Relaxed structures: P6/mmm La10Si8O3(10-10) on R32 Ni3Se2(01-12)

3 cells of La10Si8O3(10-10) on 6 of Ni3Se2(01-12), with [1-213] along [2-1-10]; the film is strained by +1.2% and −3.2% in the plane and +0.9% along its normal. The learned potential PET-MAD placed the film on the substrate, for up to three pairs of terminations. DFT then relaxed up to 6 Å on each side of the interface, with the rest of the substrate held and the rest of the film rigid, and the same atoms of each slab alone.

The interface (60 La, 72 Ni, 18 O, 48 Se and 48 Si atoms), relaxed in r2SCAN+rVV10:
246
Lattice="0 11.9191 0 -12.5698 -5.9595 0 0 0 43.2" pbc="T T F"
Se -11.803 -3.038 6.505
Se -7.613 -3.038 6.505
Se -11.803 2.922 6.505
Se -7.613 2.922 6.505
Se -3.423 2.922 6.505
Se -3.423 8.882 6.505
Ni -9.714 -2.572 7.33
Ni -5.524 -2.572 7.33
Ni -9.714 3.388 7.33
Ni -5.524 3.388 7.33
Ni -1.334 3.388 7.33
Ni -1.334 9.347 7.33
Ni -8.385 1.53 8.178
Ni -4.195 1.53 8.178
Ni -0.005 1.53 8.178
Ni -8.385 7.489 8.178
Ni -4.195 7.489 8.178
Ni -0.005 7.489 8.178
Ni -11.718 -2.181 8.732
Ni -7.528 -2.181 8.732
Ni -11.718 3.779 8.732
Ni -7.528 3.779 8.732
Ni -3.338 3.779 8.732
Ni -3.338 9.738 8.732
Se -11.559 -0.009 9.422
Se -7.369 -0.009 9.422
Se -3.179 -0.009 9.422
Se -11.559 5.951 9.422
Se -7.369 5.951 9.422
Se -3.179 5.951 9.422
Se -9.623 -2.965 9.574
Se -9.623 2.995 9.574
Se -5.433 2.995 9.574
Se -1.243 2.995 9.574
Se -5.433 8.954 9.574
Se -1.243 8.954 9.574
Ni -9.504 0.75 10.241
Ni -5.314 0.75 10.241
Ni -1.125 0.75 10.241
Ni -9.504 6.71 10.241
Ni -5.314 6.709 10.241
Ni -1.125 6.71 10.241
Ni -8.476 -1.467 10.96
Ni -4.286 -1.467 10.96
Ni -8.476 4.492 10.96
Ni -4.286 4.492 10.96
Ni -0.096 4.492 10.96
Ni -0.096 10.452 10.96
Ni -11.609 -5.224 11.688
Ni -11.609 0.736 11.688
Ni -7.419 0.736 11.688
Ni -3.229 0.736 11.688
Ni -7.419 6.695 11.688
Ni -3.229 6.695 11.688
Se -11.56 -2.98 12.391
Se -7.37 -2.98 12.391
Se -11.56 2.98 12.391
Se -7.37 2.98 12.391
Se -3.18 2.98 12.391
Se -3.18 8.939 12.391
Se -9.535 0 12.492
Se -5.345 0 12.492
Se -1.155 0 12.492
Se -9.535 5.96 12.492
Se -5.345 5.96 12.492
Se -1.155 5.96 12.492
Ni -9.484 -2.236 13.138
Ni -5.285 -2.258 13.201
Ni -9.465 3.703 13.158
Ni -5.301 3.71 13.181
Ni -1.092 3.699 13.213
Ni -1.093 9.66 13.165
Ni -8.35 7.442 13.829
Ni -12.552 1.446 13.91
Ni -8.408 1.503 13.907
Ni -4.221 1.481 13.907
Ni -0.097 1.501 13.928
Ni -4.251 7.484 13.925
Ni -3.252 3.69 14.638
Ni -11.608 -2.31 14.738
Ni -7.356 -2.254 14.662
Ni -11.553 3.67 14.669
Ni -7.424 3.706 14.746
Ni -3.197 9.619 14.678
Se -9.488 -3.108 15.255
Se -3.17 -0.053 15.34
Se -11.617 5.895 15.291
Se -3.155 5.941 15.267
Se -7.393 -0.014 15.376
Se -5.392 2.846 15.37
Se -9.499 2.877 15.38
Se -7.314 6.007 15.382
Se -1.036 8.844 15.373
Se -1.238 2.876 15.477
Se -11.428 0.026 15.6
Se -5.3 8.866 15.57
Ni -9.498 6.623 15.867
Ni -1.106 6.618 16.118
Ni -5.279 0.681 16.189
Ni -1.051 0.667 16.187
Ni -4.834 4.737 16.367
Ni -8.864 -1.358 16.546
Ni -9.235 0.981 16.703
Ni -0.181 4.411 16.758
Ni -5.792 6.866 16.841
Ni -4.117 -1.546 16.944
Ni -11.592 2.089 16.868
Ni -10.809 -2.888 17.115
Ni -7.027 4.615 17.339
Ni -7.196 2.153 17.444
Ni -11.736 4.434 17.5
Se -9.445 5.114 17.528
Ni -3.432 6.422 17.491
Ni -3.125 0.503 17.688
La -6.57 -1.279 18.03
La -2.106 8.754 18.077
Se -0.977 -0.338 18.3
Se -5.239 1.451 18.441
Ni -9.643 2.878 18.422
Se -1.504 5.432 18.379
Se -9.238 -2.587 18.725
La -11.1 -0.178 18.712
Se -4.92 7.655 18.908
La -4.249 4.185 19.011
La -12.52 -3.677 19.066
Si -8.373 1.131 19.135
Si -11.847 2.729 19.178
La -7.849 6.741 19.199
Si -7.468 3.427 19.322
Si -3.828 -1.031 19.373
Si -10.828 4.877 19.591
Si -2.857 1.256 19.77
Si -1.19 4.768 20.837
Si -9.777 -3.199 21.046
Si -5.41 6.568 21.013
La -5.421 0.874 21.51
La -1.285 10.907 21.481
La -9.625 2.844 21.564
La -8.539 -0.56 21.902
La -4.437 9.293 21.882
La -0.232 7.46 21.952
La -6.559 4.224 22.201
La -10.691 6.23 22.218
La -2.284 2.379 22.254
O -10.64 0.498 22.54
O -6.477 -1.54 22.579
O -0.357 0.992 22.615
O -4.541 3.063 22.629
O -2.296 8.437 22.563
O -8.689 5.073 22.707
La -11.694 -1.952 23.009
La -3.296 5.861 23.061
La -7.539 7.867 23.103
Si -3.396 -0.215 23.86
Si -7.564 1.758 23.891
Si -11.775 3.771 23.904
Si -10.101 -4.209 24.921
Si -9.196 -2.022 24.921
Si -1.721 3.737 24.921
Si -5.911 5.724 24.921
Si -0.816 5.923 24.921
Si -5.006 7.91 24.921
La -6.231 -0.974 25
La -0.496 0.702 25
La -10.421 1.013 25
La -4.686 2.688 25
La -8.876 4.675 25
La -2.042 8.959 25
La -11.743 -2.122 27.002
Si -8.745 -0.962 27.002
La -3.36 -0.135 27.002
O -5.457 0.855 27.003
La -7.55 1.852 27.002
Si -2.168 2.677 27.003
O -9.647 2.842 27.003
La -11.74 3.838 27.002
Si -6.357 4.663 27.003
La -3.363 5.824 27.002
Si -10.547 6.65 27.003
Si -0.365 6.984 27.002
La -7.553 7.811 27.002
Si -4.555 8.971 27.002
O -1.267 10.788 27.003
La -6.23 -0.973 29.004
La -0.497 0.699 29.006
La -10.42 1.013 29.004
La -4.687 2.686 29.006
La -8.877 4.672 29.006
La -2.041 8.959 29.004
Si -10.101 -4.21 29.084
Si -9.197 -2.023 29.084
Si -1.721 3.736 29.084
Si -5.911 5.722 29.084
Si -0.817 5.923 29.084
Si -5.007 7.91 29.084
Si -3.363 -0.134 30.173
Si -7.553 1.853 30.173
Si -11.742 3.839 30.173
La -11.744 -2.124 31.022
La -3.364 5.822 31.022
La -7.554 7.809 31.022
O -6.507 -1.633 31.784
La -8.598 -0.63 31.785
O -10.697 0.353 31.784
O -0.222 1.348 31.787
La -2.313 2.348 31.786
O -4.412 3.334 31.787
La -6.503 4.335 31.786
O -8.602 5.321 31.787
La -10.693 6.322 31.786
La -0.218 7.316 31.785
O -2.317 8.299 31.784
La -4.408 9.302 31.785
La -5.461 0.862 32.556
La -9.651 2.848 32.556
La -1.271 10.794 32.556
Si -9.652 -3.115 33.422
Si -1.272 4.831 33.422
Si -5.462 6.818 33.422
Si -3.822 -1.236 34.497
Si -8.011 0.751 34.497
Si -2.911 0.949 34.49
Si -12.201 2.738 34.497
Si -7.101 2.936 34.49
Si -11.291 4.922 34.49
La -12.503 -3.923 34.62
La -6.795 -2.309 34.613
La -10.985 -0.322 34.613
La -4.123 4.023 34.62
La -8.313 6.01 34.62
La -2.605 7.624 34.613
O -11.747 -2.123 36.118
O -3.367 5.823 36.118
O -7.557 7.809 36.118
La -5.467 0.859 36.469
La -9.657 2.845 36.469
La -1.277 10.791 36.469
Si -8.425 -0.219 36.575
Si -2.504 1.929 36.562
Si -6.694 3.916 36.562
Si -10.884 5.902 36.562
Si -0.045 7.727 36.575
Si -4.235 9.713 36.575
La -9.644 -3.116 36.719
La -1.264 4.83 36.719
La -5.454 6.816 36.719

The strained slab of P6/mmm La10Si8O3(10-10) alone (60 La, 18 O and 48 Si atoms), relaxed in r2SCAN+rVV10:
126
Lattice="0 11.9191 0 -12.5698 -5.9595 0 0 0 30.24" pbc="T T F"
La -12.512 -3.997 6.51
La -6.783 -2.228 6.509
Si -3.815 -1.215 6.527
La -10.973 -0.241 6.508
Si -8.005 0.771 6.527
Si -2.911 0.948 6.53
Si -12.195 2.758 6.527
Si -7.101 2.935 6.53
La -4.131 3.949 6.51
Si -11.291 4.921 6.53
La -8.321 5.935 6.51
La -2.594 7.705 6.509
Si -9.648 -3.114 7.402
Si -1.268 4.832 7.402
Si -5.458 6.819 7.402
La -5.457 0.862 8.269
La -9.647 2.849 8.27
La -1.267 10.795 8.27
O -6.605 -1.871 8.955
O -10.795 0.116 8.954
O -0.121 1.604 8.957
O -4.311 3.59 8.957
O -8.501 5.576 8.958
O -2.415 8.062 8.955
La -8.57 -0.592 9.193
La -2.345 2.313 9.195
La -6.535 4.299 9.195
La -10.724 6.287 9.195
La -0.19 7.354 9.193
La -4.38 9.341 9.193
La -11.742 -2.119 9.894
La -3.362 5.827 9.894
La -7.552 7.813 9.894
Si -3.362 -0.132 10.848
Si -7.552 1.854 10.848
Si -11.742 3.841 10.847
Si -10.099 -4.204 11.915
Si -9.194 -2.018 11.915
Si -1.719 3.742 11.915
Si -5.909 5.729 11.915
Si -0.814 5.928 11.915
Si -5.004 7.915 11.915
La -6.229 -0.969 11.993
La -0.494 0.706 11.993
La -10.419 1.018 11.993
La -4.684 2.693 11.993
La -8.874 4.679 11.993
La -2.04 8.964 11.993
La -11.741 -2.117 13.996
Si -8.743 -0.957 13.996
La -3.358 -0.13 13.995
O -5.455 0.86 13.997
La -7.548 1.856 13.995
Si -2.166 2.681 13.997
O -9.645 2.846 13.997
La -11.738 3.843 13.995
Si -6.356 4.668 13.997
La -3.361 5.829 13.996
Si -10.546 6.654 13.997
Si -0.363 6.989 13.996
La -7.551 7.816 13.996
Si -4.553 8.976 13.996
O -1.265 10.793 13.997
La -6.228 -0.969 15.998
La -0.495 0.704 16
La -10.418 1.018 15.998
La -4.685 2.69 16
La -8.875 4.677 16
La -2.038 8.964 15.998
Si -10.098 -4.206 16.078
Si -9.195 -2.018 16.078
Si -1.719 3.74 16.078
Si -5.909 5.727 16.078
Si -0.815 5.928 16.078
Si -5.005 7.914 16.078
Si -3.361 -0.129 17.167
Si -7.551 1.857 17.167
Si -11.741 3.844 17.167
La -11.742 -2.119 18.016
La -3.362 5.827 18.016
La -7.552 7.814 18.016
O -6.505 -1.629 18.778
La -8.596 -0.626 18.779
O -10.695 0.358 18.778
O -0.22 1.352 18.781
La -2.311 2.353 18.78
O -4.41 3.339 18.781
La -6.501 4.34 18.78
O -8.6 5.325 18.781
La -10.691 6.326 18.78
La -0.216 7.32 18.779
O -2.315 8.304 18.778
La -4.406 9.307 18.779
La -5.459 0.867 19.55
La -9.649 2.853 19.55
La -1.269 10.799 19.55
Si -9.65 -3.11 20.416
Si -1.27 4.836 20.416
Si -5.46 6.822 20.416
Si -3.82 -1.231 21.491
Si -8.009 0.756 21.491
Si -2.909 0.954 21.484
Si -12.2 2.742 21.491
Si -7.099 2.94 21.484
Si -11.289 4.927 21.484
La -12.501 -3.918 21.614
La -6.793 -2.304 21.607
La -10.983 -0.317 21.607
La -4.121 4.028 21.614
La -8.311 6.014 21.614
La -2.603 7.629 21.607
O -11.745 -2.119 23.112
O -3.365 5.827 23.112
O -7.555 7.814 23.112
La -5.465 0.863 23.463
La -9.655 2.85 23.463
La -1.275 10.796 23.463
Si -8.423 -0.215 23.569
Si -2.502 1.934 23.556
Si -6.692 3.92 23.556
Si -10.882 5.907 23.556
Si -0.043 7.731 23.569
Si -4.233 9.718 23.569
La -9.642 -3.112 23.713
La -1.262 4.834 23.713
La -5.452 6.821 23.713

The interface (60 La, 72 Ni, 18 O, 48 Se and 48 Si atoms), relaxed in r2SCAN+rVV10:
246
Lattice="0 11.9191 0 -12.5698 -5.9595 0 0 0 44.8" pbc="T T F"
Se -11.803 -3.038 6.615
Se -7.613 -3.038 6.615
Se -11.803 2.922 6.615
Se -7.613 2.922 6.615
Se -3.423 2.922 6.615
Se -3.423 8.882 6.615
Ni -9.714 -2.572 7.439
Ni -5.524 -2.572 7.439
Ni -9.714 3.388 7.439
Ni -5.524 3.388 7.439
Ni -1.334 3.388 7.439
Ni -1.334 9.347 7.439
Ni -8.385 1.53 8.287
Ni -4.195 1.53 8.287
Ni -0.005 1.53 8.287
Ni -8.385 7.489 8.287
Ni -4.195 7.489 8.287
Ni -0.005 7.489 8.287
Ni -11.718 -2.181 8.841
Ni -7.528 -2.181 8.841
Ni -11.718 3.779 8.841
Ni -7.528 3.779 8.841
Ni -3.338 3.779 8.841
Ni -3.338 9.738 8.841
Se -11.559 -0.009 9.531
Se -7.369 -0.009 9.531
Se -3.179 -0.009 9.531
Se -11.559 5.951 9.531
Se -7.369 5.951 9.531
Se -3.179 5.951 9.531
Se -9.623 -2.965 9.683
Se -9.623 2.995 9.683
Se -5.433 2.995 9.683
Se -1.243 2.995 9.683
Se -5.433 8.954 9.683
Se -1.243 8.954 9.683
Ni -9.504 0.75 10.35
Ni -5.314 0.75 10.35
Ni -1.125 0.75 10.35
Ni -9.504 6.71 10.35
Ni -5.314 6.709 10.35
Ni -1.125 6.71 10.35
Ni -8.476 -1.467 11.069
Ni -4.286 -1.467 11.069
Ni -8.476 4.492 11.069
Ni -4.286 4.492 11.069
Ni -0.096 4.492 11.069
Ni -0.096 10.452 11.069
Ni -11.609 -5.224 11.797
Ni -11.609 0.736 11.797
Ni -7.419 0.736 11.797
Ni -3.229 0.736 11.797
Ni -7.419 6.695 11.797
Ni -3.229 6.695 11.797
Se -11.56 -2.98 12.5
Se -7.37 -2.98 12.5
Se -11.56 2.98 12.5
Se -7.37 2.98 12.5
Se -3.18 2.98 12.5
Se -3.18 8.939 12.5
Se -9.535 0 12.601
Se -5.345 0 12.601
Se -1.155 0 12.601
Se -9.535 5.96 12.601
Se -5.345 5.96 12.601
Se -1.155 5.96 12.601
Ni -9.471 -2.265 13.311
Ni -5.273 -2.244 13.263
Ni -9.465 3.714 13.305
Ni -5.295 3.698 13.267
Ni -1.102 3.712 13.274
Ni -1.078 9.658 13.29
Ni -8.359 1.509 13.97
Ni -4.217 1.49 14.039
Ni -0.082 1.526 14.019
Ni -0.006 7.438 14.015
Ni -8.41 7.432 14.124
Ni -4.267 7.468 14.064
Ni -7.322 -2.267 14.767
Ni -11.644 -2.247 14.773
Ni -11.551 3.712 14.75
Ni -7.39 3.72 14.822
Ni -3.191 3.701 14.781
Ni -3.145 9.679 14.753
Ni -5.19 5.245 15.193
Se -3.019 5.951 15.299
Se -11.522 -0.025 15.445
Se -3.111 -0.016 15.433
Se -11.537 5.97 15.381
Se -7.243 0.025 15.503
Se -1.067 8.793 15.544
Se -5.215 9.005 15.542
Se -9.52 -2.911 15.566
Se -9.535 2.841 15.556
Se -5.334 2.892 15.557
Se -1.139 2.957 15.565
Se -7.302 6.033 15.767
Ni -9.355 0.586 16.054
Ni -5.126 0.706 16.324
Ni -1.134 0.846 16.345
Ni -9.652 6.811 16.343
Ni -0.992 6.556 16.35
Ni -0.187 10.499 16.732
Ni -8.642 4.497 16.795
Ni -5.362 7.069 16.824
Ni -7.65 8.066 16.84
Ni -8.208 -1.417 17
Ni -3.239 5.998 17.515
Ni -5.924 -2.472 17.705
Ni -0.165 2.938 17.689
Ni -11.678 -5.21 17.773
La -2.876 9.309 17.836
Se -1.236 4.955 18.133
La -4.132 3.448 18.245
La -10.733 -0.595 18.279
Se -5.17 -0.373 18.331
Se -1.145 -0.172 18.443
La -8.002 2.079 18.419
Se -9.829 5.496 18.468
Se -8.441 -2.918 18.841
Se -4.56 7.175 18.968
Ni -3.206 0.573 19.092
O -1.304 8.209 19.131
Ni -10.881 -3.285 19.186
Ni -7.201 -0.956 19.208
O -10.24 1.596 19.341
La -11.884 3.333 19.327
O -6.248 3.664 19.316
La -7.193 6.04 19.589
La -1.897 6.461 20.503
Si -3.272 2.001 20.837
Si -11.575 -1.874 20.867
La -0.275 1.339 20.884
Si -7.332 0.28 21.051
La -4.476 -0.795 21.371
La -6.046 3.173 21.644
La -10.133 1.191 21.73
La -8.626 -2.515 21.787
Si -9.023 4.215 21.783
Si -9.844 6.436 21.801
Si -4.778 6.123 21.928
Si -5.725 8.272 21.882
Si -1.534 10.302 21.873
Si -0.269 8.395 22.096
La -11.664 -1.663 23.783
La -3.064 2.365 23.769
Si -10.327 -4.467 23.911
Si -6.125 -2.514 23.916
Si -1.98 -0.509 23.918
Si -8.519 3.194 23.894
La -11.479 4.472 23.864
La -7.337 6.267 23.865
La -3.135 8.233 23.874
La -7.277 0.357 23.961
Si -4.338 5.135 24
Si -0.128 7.125 24.005
O -9.454 -0.69 24.298
O -5.196 1.435 24.504
O -1.06 3.301 24.607
La -8.648 -2.469 25.957
La -4.458 -0.482 25.957
La -10.191 1.19 25.955
La -0.268 1.504 25.957
La -6.001 3.177 25.955
Si -8.967 4.226 26.035
La -1.811 5.163 25.955
Si -4.777 6.213 26.035
Si -9.871 6.414 26.035
Si -0.587 8.199 26.035
Si -5.681 8.4 26.035
Si -1.491 10.387 26.035
Si -11.513 -1.636 27.124
Si -7.323 0.351 27.124
Si -3.133 2.337 27.124
La -11.515 4.327 27.973
La -7.325 6.313 27.973
La -3.135 8.3 27.973
O -12.562 -5.104 28.738
La -10.464 -4.118 28.737
O -8.372 -3.117 28.738
La -6.274 -2.132 28.737
O -4.182 -1.131 28.738
La -2.084 -0.145 28.737
La -12.558 0.847 28.736
O -10.467 1.85 28.735
La -8.368 2.834 28.736
O -6.277 3.837 28.735
La -4.178 4.82 28.736
O -2.087 5.823 28.735
La -9.419 -0.642 29.499
La -5.229 1.344 29.499
La -1.039 3.331 29.499
Si -9.418 5.317 30.345
Si -5.228 7.303 30.345
Si -1.038 9.29 30.345
Si -11.062 -2.727 31.437
Si -6.872 -0.741 31.437
Si -11.966 -0.541 31.437
Si -2.682 1.246 31.437
Si -7.776 1.446 31.437
Si -3.586 3.432 31.437
La -12.287 -5.763 31.516
La -8.097 -3.776 31.516
La -3.907 -1.79 31.516
La -10.741 2.495 31.516
La -6.551 4.481 31.516
La -2.361 6.468 31.516
O -11.492 4.293 33.41
La -9.4 5.288 33.418
O -7.302 6.28 33.41
La -5.21 7.274 33.418
O -3.112 8.267 33.41
La -1.02 9.261 33.418
Si -10.601 -3.796 33.489
Si -6.411 -1.81 33.489
La -9.419 -0.649 33.526
Si -2.221 0.177 33.489
La -5.229 1.337 33.526
La -1.039 3.324 33.526
Si -12.404 0.462 33.578
Si -8.214 2.449 33.578
Si -4.024 4.435 33.578
La -12.259 -5.798 35.421
La -8.069 -3.811 35.421
La -3.879 -1.825 35.421
La -10.742 2.529 35.538
La -6.552 4.515 35.538
La -2.362 6.502 35.538
Si -11.049 -2.76 35.612
Si -6.859 -0.774 35.612
Si -2.669 1.213 35.612
Si -11.984 -0.564 35.726
Si -7.794 1.422 35.726
Si -3.604 3.409 35.726
Si -9.406 5.337 36.45
Si -5.216 7.323 36.45
Si -1.026 9.31 36.45
La -9.356 -0.87 37.375
La -5.166 1.116 37.375
La -0.976 3.103 37.375
O -8.439 -2.91 38.007
O -4.249 -0.924 38.007
O -0.059 1.063 38.007
La -10.292 -4.444 38.184
La -6.102 -2.458 38.184
La -1.912 -0.471 38.184

The interface (60 La, 72 Ni, 18 O, 48 Se and 48 Si atoms), relaxed in r2SCAN+rVV10:
246
Lattice="0 11.9191 0 -12.5698 -5.9595 0 0 0 44.8" pbc="T T F"
Se -11.803 -3.038 6.954
Se -7.613 -3.038 6.954
Se -11.803 2.922 6.954
Se -7.613 2.922 6.954
Se -3.423 2.922 6.954
Se -3.423 8.882 6.954
Ni -9.714 -2.572 7.778
Ni -5.524 -2.572 7.778
Ni -9.714 3.388 7.778
Ni -5.524 3.388 7.778
Ni -1.334 3.388 7.778
Ni -1.334 9.347 7.778
Ni -8.385 1.53 8.626
Ni -4.195 1.53 8.626
Ni -0.005 1.53 8.626
Ni -8.385 7.489 8.626
Ni -4.195 7.489 8.626
Ni -0.005 7.489 8.626
Ni -11.718 -2.181 9.18
Ni -7.528 -2.181 9.18
Ni -11.718 3.779 9.18
Ni -7.528 3.779 9.18
Ni -3.338 3.779 9.18
Ni -3.338 9.738 9.18
Se -11.559 -0.009 9.87
Se -7.369 -0.009 9.87
Se -3.179 -0.009 9.87
Se -11.559 5.951 9.87
Se -7.369 5.951 9.87
Se -3.179 5.951 9.87
Se -9.623 -2.965 10.022
Se -9.623 2.995 10.022
Se -5.433 2.995 10.022
Se -1.243 2.995 10.022
Se -5.433 8.954 10.022
Se -1.243 8.954 10.022
Ni -9.504 0.75 10.689
Ni -5.314 0.75 10.689
Ni -1.125 0.75 10.689
Ni -9.504 6.71 10.689
Ni -5.314 6.709 10.689
Ni -1.125 6.71 10.689
Ni -8.476 -1.467 11.408
Ni -4.286 -1.467 11.408
Ni -8.476 4.492 11.408
Ni -4.286 4.492 11.408
Ni -0.096 4.492 11.408
Ni -0.096 10.452 11.408
Ni -11.609 -5.224 12.136
Ni -11.609 0.736 12.136
Ni -7.419 0.736 12.136
Ni -3.229 0.736 12.136
Ni -7.419 6.695 12.136
Ni -3.229 6.695 12.136
Se -11.56 -2.98 12.839
Se -7.37 -2.98 12.839
Se -11.56 2.98 12.839
Se -7.37 2.98 12.839
Se -3.18 2.98 12.839
Se -3.18 8.939 12.839
Se -9.535 0 12.94
Se -5.345 0 12.94
Se -1.155 0 12.94
Se -9.535 5.96 12.94
Se -5.345 5.96 12.94
Se -1.155 5.96 12.94
Ni -9.467 -2.253 13.648
Ni -9.476 3.712 13.644
Ni -5.292 3.726 13.633
Ni -1.084 3.715 13.63
Ni -1.102 9.673 13.646
Ni -5.299 -2.248 13.663
Ni -4.262 1.527 14.336
Ni -0.039 1.521 14.343
Ni -0.06 7.487 14.343
Ni -8.457 1.54 14.395
Ni -8.407 7.479 14.387
Ni -4.269 7.484 14.392
Ni -3.176 3.709 15.034
Ni -11.569 -2.234 15.076
Ni -7.413 -2.231 15.134
Ni -11.563 3.704 15.059
Ni -7.431 3.773 15.1
Ni -3.229 9.671 15.078
Se -3.125 0.009 15.648
Se -11.482 0.031 15.687
Se -11.456 5.956 15.668
Se -3.119 5.969 15.728
Se -7.391 0.035 15.848
Se -5.388 2.979 15.86
Se -1.145 2.961 15.9
Se -7.283 6.011 15.86
Se -1.196 8.87 15.9
Se -9.536 -3.01 15.952
Se -9.513 3.017 15.988
Se -5.362 8.902 15.971
Ni -1.016 0.746 16.471
Ni -5.295 0.799 16.496
Ni -1.057 6.662 16.518
Ni -9.476 0.816 16.642
Ni -9.404 6.716 16.592
Ni -5.223 6.692 16.697
Ni -4.308 -1.416 17.12
Ni -4.191 4.388 17.077
Ni -0.067 4.476 17.137
Ni -0.088 10.394 17.053
Ni -8.523 -1.445 17.234
Ni -8.385 4.558 17.27
Ni -3.126 0.642 17.84
Ni -11.56 0.582 17.952
Ni -11.399 6.323 17.951
Ni -3.038 6.312 18.039
Ni -7.547 0.507 18.433
Se -1.026 -0.156 18.605
Se -5.27 0.014 18.645
Se -5.112 5.534 18.79
Se -0.949 5.765 18.825
Ni -7.247 6.283 18.837
Se -9.697 -0.297 18.857
Se -9.449 5.679 18.934
La -7.232 -2.215 20.146
La -11.678 -4.268 20.402
La -7.24 3.726 20.627
La -3.142 -0.347 20.696
Si -8.243 0.689 20.693
La -11.656 1.667 20.713
Si -6.164 6.953 20.828
Si -10.616 4.685 20.93
Si -4.372 2.472 21.016
Si -0.193 4.482 21.001
La -3.137 5.662 21.032
Si -1.973 8.761 20.975
O -9.435 -3.229 21.222
O -5.356 -1.371 21.446
O -1.046 0.755 21.565
La -8.755 6.94 22.632
La -10.109 -1.524 22.651
La -6.015 0.432 22.814
Si -9.039 1.575 22.775
La -4.574 8.833 22.792
La -1.836 2.493 22.872
Si -9.729 3.82 22.902
Si -5.82 5.77 22.852
La -0.334 10.87 22.857
Si -4.864 3.63 22.978
Si -0.584 5.596 22.999
Si -1.521 7.734 22.999
Si -11.501 -4.226 24.097
Si -7.397 -2.291 24.132
Si -3.188 -0.297 24.149
La -11.508 1.696 24.804
La -7.371 3.696 24.823
La -3.193 5.688 24.872
O -10.502 -0.789 25.636
La -8.41 0.212 25.635
O -6.312 1.198 25.636
La -4.22 2.199 25.635
O -2.122 3.184 25.636
La -0.03 4.185 25.635
La -10.505 5.179 25.634
O -8.406 6.163 25.633
La -6.315 7.166 25.634
O -4.216 8.15 25.633
La -2.125 9.152 25.634
O -0.026 10.136 25.633
La -9.454 -3.264 26.398
La -5.264 -1.277 26.398
La -1.074 0.709 26.398
Si -9.455 2.696 27.243
Si -5.265 4.683 27.243
Si -1.075 6.669 27.243
Si -12.002 -3.166 28.335
Si -7.812 -1.179 28.335
Si -3.622 0.807 28.335
Si -11.097 6.567 28.335
Si -6.907 8.554 28.335
Si -2.717 10.54 28.335
La -10.777 -0.13 28.414
La -6.587 1.857 28.414
La -12.322 3.532 28.414
La -2.397 3.843 28.414
La -8.132 5.518 28.414
La -3.942 7.505 28.414
La -9.455 -3.265 30.417
Si -12.453 -2.105 30.417
La -5.265 -1.278 30.417
Si -8.263 -0.118 30.417
La -1.075 0.708 30.417
O -11.551 1.699 30.417
Si -4.073 1.868 30.417
La -9.458 2.695 30.416
O -7.361 3.685 30.417
La -5.268 4.682 30.416
Si -10.651 5.507 30.417
O -3.171 5.672 30.417
La -1.078 6.668 30.416
Si -6.461 7.493 30.417
Si -2.271 9.48 30.417
La -10.778 -0.13 32.419
La -6.588 1.857 32.419
La -12.321 3.529 32.42
La -2.398 3.843 32.419
La -8.131 5.516 32.42
La -3.941 7.502 32.42
Si -12.001 -3.166 32.498
Si -7.811 -1.18 32.498
Si -3.621 0.807 32.498
Si -11.098 6.566 32.498
Si -6.908 8.552 32.498
Si -2.718 10.539 32.498
Si -9.451 2.694 33.588
Si -5.261 4.68 33.588
Si -1.071 6.667 33.588
La -9.451 -3.268 34.496
La -5.261 -1.281 34.496
La -1.071 0.706 34.496
La -8.433 0.257 35.175
La -4.243 2.244 35.175
La -0.053 4.231 35.175
La -10.469 5.128 35.172
La -6.279 7.115 35.172
La -2.089 9.101 35.172
O -10.416 -0.985 35.482
O -6.226 1.002 35.482
O -2.036 2.989 35.482
O -8.483 6.354 35.48
O -4.293 8.341 35.48
O -0.103 10.328 35.48
La -11.547 1.701 36.162
La -7.357 3.687 36.162
La -3.167 5.674 36.162
Si -11.541 -4.266 36.958
Si -7.351 -2.279 36.958
Si -3.161 -0.293 36.958
La -10.214 -1.382 37.844
La -6.024 0.605 37.844
La -1.834 2.591 37.844
La -8.685 6.755 37.843
La -4.495 8.741 37.843
La -0.305 10.728 37.843
Si -8.998 1.594 37.888
Si -4.808 3.581 37.888
Si -9.899 3.772 37.886
Si -0.618 5.567 37.888
Si -5.709 5.759 37.886
Si -1.519 7.745 37.886
